Relaxed structures from a DFT study of Cr on Si's site in SiC (P63mc)

They can include metastable forms and reference structures, such as a clean host or a free molecule. Learned potentials proposed many of the starting structures, and made any amorphous part.

A periodic cell (C200CrSi199, net moment 2 μB), relaxed in DD-r2SCAN (15.1% exact exchange):
400
Lattice="15.3472 0 0 -7.6736 13.2911 0 0 0 20.0951" pbc="T T T"
Si -0.001 0 -0.001
Si 3.069 0 -0.001
Si 6.138 0 -0.001
Si 9.208 0.001 -0.001
Si 12.277 0.001 -0.001
Si -1.535 2.659 -0.001
Si 1.534 2.659 -0.001
Si 4.604 2.659 -0.001
Si 7.673 2.659 -0.001
Si 10.743 2.659 -0.001
Si -3.07 5.317 -0.001
Si -0.001 5.317 -0.001
Si 3.069 5.317 -0.001
Si 6.139 5.317 -0.001
Si 9.208 5.317 -0.001
Si -4.605 7.975 -0.001
Si -1.535 7.975 -0.001
Si 1.534 7.975 -0.001
Si 4.604 7.975 -0.001
Si 7.673 7.975 -0.001
Si -6.139 10.633 -0.001
Si -3.07 10.633 -0.001
Si 0 10.633 -0.001
Si 3.069 10.633 -0.001
Si 6.138 10.633 -0.001
C -0.001 0 1.883
C 3.069 0 1.883
C 6.138 0 1.883
C 9.208 0.001 1.883
C 12.277 0.001 1.883
C -1.536 2.659 1.883
C 1.534 2.659 1.883
C 4.604 2.659 1.883
C 7.673 2.659 1.883
C 10.742 2.659 1.884
C -3.07 5.317 1.884
C -0.001 5.317 1.883
C 3.069 5.317 1.883
C 6.139 5.317 1.883
C 9.208 5.317 1.884
C -4.605 7.975 1.883
C -1.535 7.975 1.883
C 1.534 7.975 1.883
C 4.604 7.975 1.883
C 7.673 7.975 1.883
C -6.14 10.633 1.883
C -3.07 10.633 1.883
C 0 10.633 1.883
C 3.069 10.633 1.883
C 6.138 10.633 1.883
Si -0.001 1.773 2.511
Si 3.069 1.772 2.511
Si 6.139 1.773 2.511
Si 9.208 1.773 2.512
Si 12.277 1.773 2.512
Si -1.535 4.431 2.512
Si 1.534 4.431 2.511
Si 4.604 4.431 2.511
Si 7.673 4.431 2.512
Si 10.742 4.431 2.512
Si -3.07 7.089 2.512
Si 0 7.089 2.511
Si 3.069 7.089 2.511
Si 6.138 7.089 2.511
Si 9.208 7.089 2.512
Si -4.605 9.747 2.511
Si -1.535 9.747 2.511
Si 1.534 9.747 2.511
Si 4.603 9.747 2.511
Si 7.672 9.747 2.511
Si -6.139 12.405 2.511
Si -3.07 12.406 2.511
Si 0 12.405 2.511
Si 3.069 12.405 2.511
Si 6.138 12.405 2.511
C -0.001 1.773 4.401
C 3.069 1.773 4.402
C 6.139 1.773 4.401
C 9.208 1.772 4.402
C 12.277 1.772 4.402
C -1.535 4.431 4.402
C 1.534 4.432 4.4
C 4.604 4.432 4.4
C 7.673 4.431 4.402
C 10.742 4.431 4.402
C -3.07 7.089 4.402
C 0 7.089 4.401
C 3.069 7.089 4.401
C 6.138 7.089 4.401
C 9.208 7.089 4.402
C -4.605 9.747 4.401
C -1.534 9.746 4.4
C 1.535 9.747 4.401
C 4.603 9.747 4.401
C 7.672 9.747 4.4
C -6.139 12.405 4.402
C -3.07 12.405 4.402
C 0.001 12.405 4.4
C 3.069 12.405 4.401
C 6.137 12.405 4.4
Si 3.069 0 5.024
Si 6.141 0 5.02
Si 9.208 0 5.022
Si 12.277 0 5.022
Si 15.344 0 5.019
Si -1.535 2.659 5.023
Si 1.534 2.661 5.019
Si 4.604 2.661 5.02
Si 7.673 2.659 5.023
Si 10.742 2.659 5.023
Si -3.07 5.317 5.023
Si 0 5.317 5.022
Si 3.069 5.318 5.022
Si 6.138 5.317 5.022
Si 9.208 5.317 5.023
Si -4.605 7.975 5.023
Si -1.535 7.975 5.022
Si 1.534 7.975 5.022
Si 4.603 7.975 5.022
Si 7.672 7.975 5.022
Si -3.068 10.632 5.019
Si 0 10.633 5.022
Si 3.069 10.633 5.022
Si 6.138 10.633 5.022
Si 9.206 10.632 5.019
C 3.069 0 6.918
C 9.209 0 6.906
C 12.276 0 6.906
C -1.535 2.659 6.908
C 1.534 2.663 6.902
C 4.604 2.663 6.902
C 7.673 2.659 6.908
C 10.742 2.659 6.907
C -3.07 5.317 6.907
C 0 5.318 6.906
C 3.069 5.318 6.906
C 6.138 5.318 6.906
C 9.208 5.317 6.907
C -4.605 7.975 6.908
C -1.534 7.975 6.906
C 1.534 7.975 6.907
C 4.603 7.975 6.907
C 7.672 7.975 6.906
C -3.066 10.63 6.902
C 0 10.633 6.906
C 3.069 10.633 6.907
C 6.138 10.633 6.906
C 9.204 10.63 6.902
C -1.531 13.29 6.902
C 7.669 13.29 6.902
Si 1.522 0.893 7.527
Si 4.615 0.893 7.527
Si 7.675 0.886 7.535
Si 10.742 0.886 7.535
Si 13.81 0.886 7.535
Si -0.001 3.547 7.535
Si 3.069 3.546 7.534
Si 6.139 3.547 7.535
Si 9.208 3.545 7.536
Si 12.277 3.545 7.536
Si -1.535 6.203 7.535
Si 1.534 6.204 7.535
Si 4.604 6.204 7.535
Si 7.673 6.203 7.535
Si 10.743 6.203 7.536
Si -3.068 8.859 7.535
Si 0 8.861 7.535
Si 3.069 8.861 7.536
Si 6.138 8.861 7.535
Si 9.206 8.859 7.535
Si -4.605 11.506 7.527
Si -1.534 11.519 7.534
Si 1.535 11.519 7.535
Si 4.603 11.519 7.535
Si 7.672 11.519 7.534
C 1.471 0.923 9.402
C 4.666 0.923 9.402
C 7.684 0.886 9.426
C 10.742 0.887 9.426
C 13.801 0.886 9.426
C 3.069 3.549 9.425
C 9.209 3.545 9.426
C 12.276 3.545 9.426
C -0.006 3.554 9.426
C 6.144 3.554 9.426
C -1.536 6.203 9.426
C 1.534 6.205 9.426
C 4.604 6.205 9.426
C 7.674 6.203 9.426
C 10.742 6.202 9.426
C -3.064 8.852 9.426
C 0.001 8.86 9.426
C 3.069 8.861 9.426
C 6.137 8.86 9.426
C 9.202 8.852 9.426
C -4.605 11.447 9.402
C -1.531 11.517 9.425
C 1.536 11.519 9.426
C 4.602 11.519 9.426
C 7.669 11.517 9.425
Cr 3.069 0 10.01
Si 9.212 -0.001 10.048
Si 12.273 -0.001 10.048
Si -1.537 2.66 10.047
Si 7.675 2.66 10.047
Si 10.742 2.659 10.047
Si -3.07 5.317 10.047
Si -0.002 5.322 10.048
Si 3.069 5.321 10.047
Si 6.139 5.322 10.048
Si 9.208 5.317 10.047
Si -4.605 7.973 10.047
Si -1.532 7.972 10.048
Si 1.535 7.975 10.047
Si 4.603 7.976 10.047
Si 7.669 7.972 10.048
Si 0.003 10.631 10.047
Si 3.069 10.632 10.047
Si 6.135 10.631 10.047
Si 1.53 2.673 10.052
Si 4.607 2.673 10.052
Si -3.06 10.623 10.052
Si 9.198 10.623 10.052
Si -1.521 13.288 10.052
Si 7.659 13.288 10.052
C 6.143 -0.001 11.934
C 9.209 0 11.932
C 12.276 0 11.933
C 15.342 -0.001 11.934
C -1.535 2.659 11.931
C 1.533 2.663 11.934
C 4.605 2.663 11.934
C 7.673 2.659 11.931
C 10.743 2.659 11.931
C -3.07 5.317 11.931
C -0.001 5.319 11.932
C 3.069 5.318 11.932
C 6.138 5.319 11.933
C 9.208 5.317 11.931
C -4.605 7.975 11.931
C -1.534 7.974 11.933
C 1.534 7.975 11.932
C 4.603 7.975 11.932
C 7.672 7.974 11.932
C -3.067 10.63 11.934
C 0 10.633 11.932
C 3.069 10.633 11.932
C 6.137 10.633 11.932
C 9.205 10.63 11.934
C 3.069 0 11.973
Si -0.001 1.773 12.56
Si 3.069 1.778 12.561
Si 6.139 1.773 12.56
Si 9.208 1.772 12.56
Si 12.277 1.772 12.56
Si -1.535 4.431 12.56
Si 1.533 4.434 12.562
Si 4.604 4.434 12.562
Si 7.673 4.431 12.56
Si 10.742 4.431 12.56
Si -3.07 7.089 12.56
Si 0 7.089 12.561
Si 3.069 7.09 12.561
Si 6.138 7.089 12.561
Si 9.207 7.089 12.56
Si -4.605 9.747 12.56
Si -1.533 9.745 12.562
Si 1.535 9.747 12.561
Si 4.603 9.747 12.561
Si 7.671 9.745 12.562
Si -6.144 12.403 12.561
Si -3.065 12.403 12.561
Si 0.002 12.405 12.562
Si 3.069 12.405 12.561
Si 6.136 12.405 12.562
C 10.742 4.431 14.45
C 0 1.772 14.451
C 3.069 1.777 14.454
C 6.138 1.772 14.451
C 9.208 1.772 14.45
C 12.277 1.772 14.45
C -1.535 4.431 14.45
C 1.534 4.432 14.452
C 4.604 4.432 14.452
C 7.673 4.431 14.45
C -3.07 7.089 14.45
C 0 7.089 14.451
C 3.069 7.089 14.451
C 6.138 7.089 14.451
C 9.208 7.089 14.45
C -4.605 9.747 14.451
C -1.534 9.746 14.452
C 1.534 9.747 14.451
C 4.603 9.747 14.451
C 7.672 9.746 14.452
C -6.143 12.403 14.454
C -3.066 12.403 14.454
C 0.001 12.405 14.452
C 3.069 12.405 14.451
C 6.137 12.405 14.452
Si 3.069 0 15.068
Si 6.14 0 15.072
Si 9.208 0 15.072
Si 12.277 0 15.072
Si 15.345 0 15.072
Si -1.535 2.659 15.071
Si 1.534 2.66 15.072
Si 4.604 2.66 15.072
Si 7.673 2.659 15.071
Si 10.742 2.659 15.071
Si -3.07 5.317 15.071
Si -0.001 5.317 15.072
Si 3.069 5.318 15.072
Si 6.139 5.317 15.072
Si 9.208 5.317 15.071
Si -4.605 7.975 15.071
Si -1.535 7.975 15.072
Si 1.534 7.975 15.072
Si 4.603 7.975 15.072
Si 7.673 7.975 15.072
Si -3.069 10.632 15.072
Si 0 10.633 15.072
Si 3.069 10.633 15.072
Si 6.138 10.633 15.072
Si 9.207 10.632 15.072
C -0.001 0.001 16.956
C 3.069 0 16.954
C 6.139 0.001 16.956
C 9.208 0.001 16.956
C 12.277 0.001 16.956
C -1.535 2.659 16.955
C 1.534 2.659 16.956
C 4.604 2.659 16.956
C 7.673 2.659 16.955
C 10.742 2.659 16.955
C -3.07 5.317 16.955
C -0.001 5.317 16.956
C 3.069 5.317 16.956
C 6.139 5.317 16.956
C 9.208 5.317 16.955
C -4.605 7.975 16.955
C -1.535 7.975 16.956
C 1.534 7.975 16.956
C 4.604 7.975 16.956
C 7.673 7.975 16.956
C -6.14 10.633 16.956
C -3.07 10.633 16.956
C 0 10.633 16.956
C 3.069 10.633 16.956
C 6.138 10.633 16.956
Si 1.534 0.886 17.583
Si 4.603 0.886 17.583
Si 7.673 0.887 17.584
Si 10.742 0.887 17.584
Si 13.812 0.887 17.584
Si -0.001 3.545 17.584
Si 3.069 3.545 17.584
Si 6.139 3.545 17.584
Si 9.208 3.545 17.583
Si 12.277 3.545 17.583
Si -1.535 6.203 17.584
Si 1.534 6.203 17.584
Si 4.604 6.203 17.584
Si 7.673 6.203 17.584
Si 10.743 6.203 17.583
Si -3.07 8.861 17.584
Si -0.001 8.861 17.584
Si 3.069 8.861 17.584
Si 6.138 8.861 17.584
Si 9.208 8.861 17.584
Si -4.605 11.52 17.583
Si -1.535 11.519 17.584
Si 1.534 11.519 17.584
Si 4.604 11.519 17.584
Si 7.673 11.519 17.584
C 1.534 0.886 19.474
C 4.604 0.886 19.474
C 7.673 0.887 19.474
C 10.742 0.887 19.474
C 13.812 0.887 19.474
C -0.001 3.545 19.474
C 3.069 3.545 19.474
C 6.139 3.545 19.474
C 9.208 3.545 19.474
C 12.277 3.545 19.474
C -1.536 6.203 19.474
C 1.534 6.203 19.474
C 4.604 6.203 19.474
C 7.673 6.203 19.474
C 10.742 6.203 19.474
C -3.07 8.861 19.474
C -0.001 8.861 19.474
C 3.069 8.861 19.474
C 6.138 8.861 19.474
C 9.208 8.861 19.474
C -4.605 11.519 19.474
C -1.535 11.519 19.474
C 1.534 11.519 19.474
C 4.604 11.519 19.474
C 7.673 11.519 19.474

A periodic cell (C200CrSi199, charge -1, net moment 3 μB), relaxed in DD-r2SCAN (15.1% exact exchange):
400
Lattice="15.3472 0 0 -7.6736 13.2911 0 0 0 20.0951" pbc="T T T"
Si 3.067 0.001 0.02
Si 6.14 0.002 -0.001
Si 9.208 0.001 0
Si 12.278 0 0.001
Si 15.345 0 0.001
Si -1.534 2.658 0.001
Si 1.534 2.66 0.001
Si 4.608 2.661 -0.001
Si 7.675 2.659 -0.001
Si 10.744 2.658 0
Si -3.069 5.316 0
Si 0 5.316 0.001
Si 3.07 5.316 0.003
Si 6.141 5.316 0
Si 9.209 5.316 -0.001
Si -4.604 7.973 -0.001
Si -1.536 7.974 0
Si 1.534 7.975 0.002
Si 4.605 7.974 0.002
Si 7.675 7.973 0
Si -3.07 10.631 -0.001
Si -0.002 10.634 0.002
Si 3.069 10.633 0.002
Si 6.14 10.633 0.003
Si 9.208 10.628 -0.001
C 3.065 0.003 1.913
C 6.145 0.004 1.874
C 9.209 0.001 1.882
C 12.276 0 1.882
C 15.34 0.001 1.876
C -1.534 2.658 1.883
C 1.531 2.664 1.876
C 4.615 2.666 1.871
C 7.677 2.66 1.881
C 10.745 2.658 1.883
C -3.068 5.315 1.883
C -0.001 5.318 1.882
C 3.071 5.317 1.885
C 6.143 5.318 1.881
C 9.21 5.315 1.882
C -1.535 7.973 1.882
C 1.534 7.975 1.884
C 4.605 7.974 1.884
C 7.674 7.971 1.881
C 10.744 7.971 1.881
C -3.07 10.626 1.874
C -0.001 10.634 1.885
C 3.069 10.633 1.884
C 6.139 10.631 1.885
C 9.207 10.62 1.871
Si 0.005 1.769 2.514
Si 3.077 1.802 2.523
Si 6.139 1.774 2.512
Si 9.209 1.773 2.513
Si 12.279 1.772 2.513
Si -1.533 4.429 2.513
Si 1.533 4.432 2.516
Si 4.61 4.433 2.519
Si 7.675 4.431 2.513
Si 10.744 4.43 2.512
Si -3.07 7.088 2.513
Si -0.002 7.089 2.513
Si 3.069 7.089 2.514
Si 6.141 7.087 2.514
Si 9.209 7.087 2.513
Si -4.605 9.746 2.512
Si -1.538 9.745 2.516
Si 1.533 9.748 2.514
Si 4.604 9.747 2.514
Si 7.674 9.74 2.519
Si -6.161 12.384 2.523
Si -3.053 12.396 2.518
Si 0 12.408 2.516
Si 3.068 12.406 2.513
Si 6.137 12.406 2.516
C 0.005 1.769 4.403
C 6.144 1.78 4.399
C 9.212 1.774 4.402
C 12.278 1.773 4.403
C 3.092 1.935 4.362
C -1.535 4.43 4.403
C 7.678 4.433 4.402
C 10.745 4.429 4.402
C 1.523 4.453 4.404
C 4.626 4.461 4.405
C -3.069 7.085 4.402
C -0.002 7.091 4.402
C 3.068 7.093 4.403
C 6.139 7.089 4.403
C 9.208 7.084 4.402
C -4.609 9.739 4.399
C -1.531 9.731 4.404
C 1.533 9.748 4.403
C 4.599 9.746 4.403
C 7.658 9.712 4.405
C -6.268 12.304 4.362
C -2.977 12.352 4.366
C 0.016 12.409 4.404
C 3.067 12.406 4.402
C 6.113 12.404 4.404
Cr 3.042 0.016 4.956
Si 6.136 0.001 5.017
Si 9.21 0.001 5.023
Si 12.27 -0.001 5.024
Si -1.528 2.654 5.022
Si 1.544 2.676 5.02
Si 4.607 2.68 5.02
Si 7.673 2.659 5.021
Si 10.745 2.658 5.023
Si -3.068 5.315 5.023
Si -0.003 5.324 5.024
Si 3.074 5.319 5.02
Si 6.145 5.326 5.024
Si 9.211 5.315 5.023
Si -4.605 7.975 5.021
Si -1.534 7.973 5.023
Si 1.533 7.977 5.022
Si 4.604 7.975 5.022
Si 7.668 7.964 5.024
Si -3.071 10.635 5.017
Si -0.005 10.636 5.02
Si 3.067 10.634 5.022
Si 6.139 10.628 5.02
Si 9.191 10.619 5.02
Si 7.663 13.274 5.02
C 6.137 0.004 6.907
C 9.207 0.002 6.909
C 12.274 0.001 6.91
C 15.341 0 6.91
C -1.535 2.658 6.909
C 1.532 2.664 6.91
C 4.608 2.668 6.909
C 7.674 2.66 6.908
C 10.743 2.659 6.908
C -3.07 5.316 6.908
C -0.003 5.319 6.91
C 3.069 5.319 6.908
C 6.142 5.319 6.911
C 9.209 5.316 6.909
C -1.537 7.974 6.909
C 1.533 7.976 6.908
C 4.603 7.975 6.908
C 7.673 7.97 6.911
C 10.742 7.973 6.908
C -3.074 10.632 6.907
C -0.004 10.635 6.907
C 3.067 10.634 6.908
C 6.136 10.632 6.908
C 9.201 10.625 6.909
C 3.062 0.004 6.977
Si 1.538 0.884 7.537
Si 4.589 0.887 7.525
Si 7.668 0.886 7.533
Si 10.741 0.886 7.536
Si 13.813 0.884 7.535
Si 0.002 3.545 7.535
Si 3.07 3.543 7.533
Si 6.137 3.545 7.535
Si 9.207 3.544 7.535
Si 12.279 3.544 7.535
Si -1.536 6.204 7.536
Si 1.534 6.203 7.534
Si 4.604 6.202 7.534
Si 7.674 6.202 7.538
Si 10.743 6.204 7.535
Si -3.072 8.866 7.533
Si -0.003 8.863 7.533
Si 3.068 8.862 7.534
Si 6.139 8.861 7.534
Si 9.206 8.862 7.535
Si -4.613 11.531 7.525
Si -1.543 11.524 7.53
Si 1.531 11.521 7.533
Si 4.603 11.519 7.534
Si 7.675 11.519 7.533
C 1.526 0.891 9.436
C 4.61 0.892 9.432
C 7.674 0.887 9.427
C 10.742 0.887 9.428
C 13.809 0.887 9.428
C -0.002 3.547 9.428
C 3.069 3.545 9.428
C 6.14 3.547 9.429
C 9.208 3.545 9.427
C 12.277 3.545 9.427
C -1.536 6.203 9.428
C 1.534 6.203 9.426
C 4.604 6.203 9.427
C 7.674 6.202 9.429
C 10.743 6.202 9.427
C -3.07 8.86 9.427
C -0.001 8.862 9.426
C 3.069 8.861 9.426
C 6.138 8.861 9.427
C 9.207 8.858 9.429
C -4.606 11.511 9.432
C -1.537 11.521 9.426
C 1.533 11.52 9.426
C 4.603 11.519 9.426
C 7.673 11.519 9.428
Si -0.001 0.001 10.047
Si 3.069 0 10.036
Si 6.136 0.003 10.045
Si 9.206 0.001 10.045
Si 12.277 0.001 10.046
Si -1.535 2.658 10.046
Si 1.533 2.658 10.047
Si 4.605 2.657 10.046
Si 7.673 2.658 10.046
Si 10.743 2.659 10.046
Si -3.07 5.317 10.046
Si -0.001 5.317 10.046
Si 3.069 5.315 10.045
Si 6.139 5.316 10.046
Si 9.208 5.316 10.046
Si -4.605 7.975 10.046
Si -1.537 7.976 10.045
Si 1.533 7.975 10.045
Si 4.604 7.975 10.045
Si 7.674 7.975 10.046
Si -6.138 10.633 10.046
Si -3.073 10.634 10.045
Si -0.004 10.635 10.044
Si 3.068 10.634 10.045
Si 6.14 10.634 10.045
C 3.069 0 11.93
C 6.139 0 11.933
C 9.208 0 11.932
C 12.277 0 11.932
C 15.345 0 11.934
C -1.535 2.659 11.932
C 1.534 2.66 11.934
C 4.604 2.66 11.934
C 7.673 2.659 11.932
C 10.743 2.658 11.932
C -3.07 5.317 11.932
C 0 5.317 11.932
C 3.069 5.317 11.932
C 6.138 5.317 11.932
C 9.208 5.317 11.932
C -4.605 7.975 11.932
C -1.535 7.975 11.932
C 1.534 7.975 11.931
C 4.603 7.975 11.931
C 7.672 7.975 11.932
C -3.069 10.633 11.933
C -0.001 10.633 11.931
C 3.068 10.633 11.931
C 6.138 10.633 11.932
C 9.206 10.632 11.934
Si 0 1.772 12.559
Si 3.069 1.771 12.558
Si 6.138 1.772 12.559
Si 9.208 1.772 12.559
Si 12.278 1.772 12.559
Si -1.535 4.431 12.559
Si 1.535 4.431 12.56
Si 4.603 4.431 12.56
Si 7.673 4.431 12.559
Si 10.743 4.431 12.559
Si -3.07 7.089 12.559
Si -0.001 7.089 12.559
Si 3.069 7.089 12.559
Si 6.138 7.089 12.559
Si 9.208 7.089 12.559
Si -4.605 9.748 12.559
Si -1.536 9.748 12.559
Si 1.533 9.748 12.558
Si 4.603 9.747 12.559
Si 7.673 9.748 12.56
Si -6.138 12.406 12.558
Si -3.071 12.406 12.558
Si -0.001 12.405 12.559
Si 3.069 12.405 12.559
Si 6.139 12.405 12.56
C 9.208 1.772 14.449
C 12.278 1.772 14.45
C -1.535 4.431 14.45
C 7.673 4.431 14.449
C 10.743 4.43 14.45
C -3.069 7.089 14.449
C 0 7.089 14.45
C 3.069 7.089 14.45
C 6.138 7.089 14.45
C 9.208 7.089 14.449
C 1.534 9.747 14.45
C 4.603 9.747 14.45
C 3.069 12.405 14.45
C 0 1.772 14.451
C 3.069 1.772 14.45
C 6.139 1.773 14.45
C 1.535 4.431 14.451
C 4.604 4.431 14.451
C -4.605 9.747 14.45
C -1.535 9.747 14.45
C 7.673 9.747 14.451
C -6.139 12.405 14.45
C -3.07 12.405 14.45
C 0 12.405 14.45
C 6.138 12.405 14.451
Si 0 0 15.071
Si 3.069 0 15.071
Si 6.138 0 15.071
Si 9.208 0 15.07
Si 12.277 0 15.071
Si -1.535 2.658 15.07
Si 1.535 2.658 15.071
Si 4.604 2.658 15.071
Si 7.673 2.658 15.07
Si 10.743 2.658 15.07
Si -3.069 5.317 15.07
Si 0 5.317 15.071
Si 3.069 5.317 15.071
Si 6.138 5.317 15.07
Si 9.208 5.317 15.07
Si -4.604 7.975 15.07
Si -1.535 7.975 15.07
Si 1.534 7.975 15.071
Si 4.604 7.975 15.071
Si 7.673 7.975 15.07
Si -6.139 10.634 15.071
Si -3.07 10.634 15.071
Si 0 10.633 15.071
Si 3.069 10.633 15.071
Si 6.138 10.633 15.071
C 0 0 16.955
C 3.069 0 16.955
C 6.138 0.001 16.955
C 9.208 0 16.954
C 12.277 0 16.954
C -1.535 2.658 16.953
C 1.535 2.658 16.955
C 4.604 2.658 16.955
C 7.674 2.659 16.952
C 10.743 2.658 16.954
C -3.069 5.316 16.954
C 0 5.317 16.954
C 3.069 5.317 16.955
C 6.139 5.317 16.953
C 9.209 5.316 16.953
C -4.604 7.974 16.952
C -1.535 7.975 16.954
C 1.535 7.975 16.955
C 4.604 7.975 16.955
C 7.673 7.974 16.953
C -6.139 10.633 16.955
C -3.07 10.633 16.955
C 0 10.633 16.955
C 3.069 10.633 16.955
C 6.138 10.633 16.955
Si 1.536 0.886 17.588
Si 4.602 0.886 17.587
Si 7.674 0.887 17.583
Si 10.743 0.886 17.584
Si 13.812 0.886 17.583
Si 0 3.545 17.583
Si 3.07 3.545 17.585
Si 6.14 3.545 17.582
Si 9.209 3.544 17.583
Si 12.278 3.544 17.584
Si -1.535 6.203 17.584
Si 1.535 6.203 17.585
Si 4.604 6.202 17.585
Si 7.674 6.202 17.583
Si 10.743 6.202 17.583
Si -3.07 8.86 17.583
Si 0 8.861 17.585
Si 3.069 8.861 17.585
Si 6.139 8.861 17.585
Si 9.208 8.86 17.582
Si -4.605 11.521 17.587
Si -1.535 11.519 17.585
Si 1.534 11.519 17.585
Si 4.604 11.519 17.585
Si 7.673 11.519 17.585
C 1.535 0.886 19.477
C 4.602 0.886 19.477
C 7.675 0.888 19.469
C 10.743 0.886 19.472
C 13.811 0.887 19.471
C -0.001 3.545 19.471
C 3.07 3.545 19.472
C 6.142 3.546 19.468
C 9.21 3.544 19.471
C 12.278 3.544 19.472
C -1.535 6.202 19.472
C 1.535 6.203 19.474
C 4.605 6.203 19.474
C 7.675 6.202 19.471
C 10.744 6.201 19.471
C -3.07 8.859 19.469
C 0 8.861 19.474
C 3.069 8.861 19.474
C 6.139 8.86 19.474
C 9.209 8.857 19.468
C -4.605 11.521 19.477
C -1.535 11.519 19.472
C 1.534 11.519 19.474
C 4.604 11.519 19.474
C 7.673 11.518 19.472
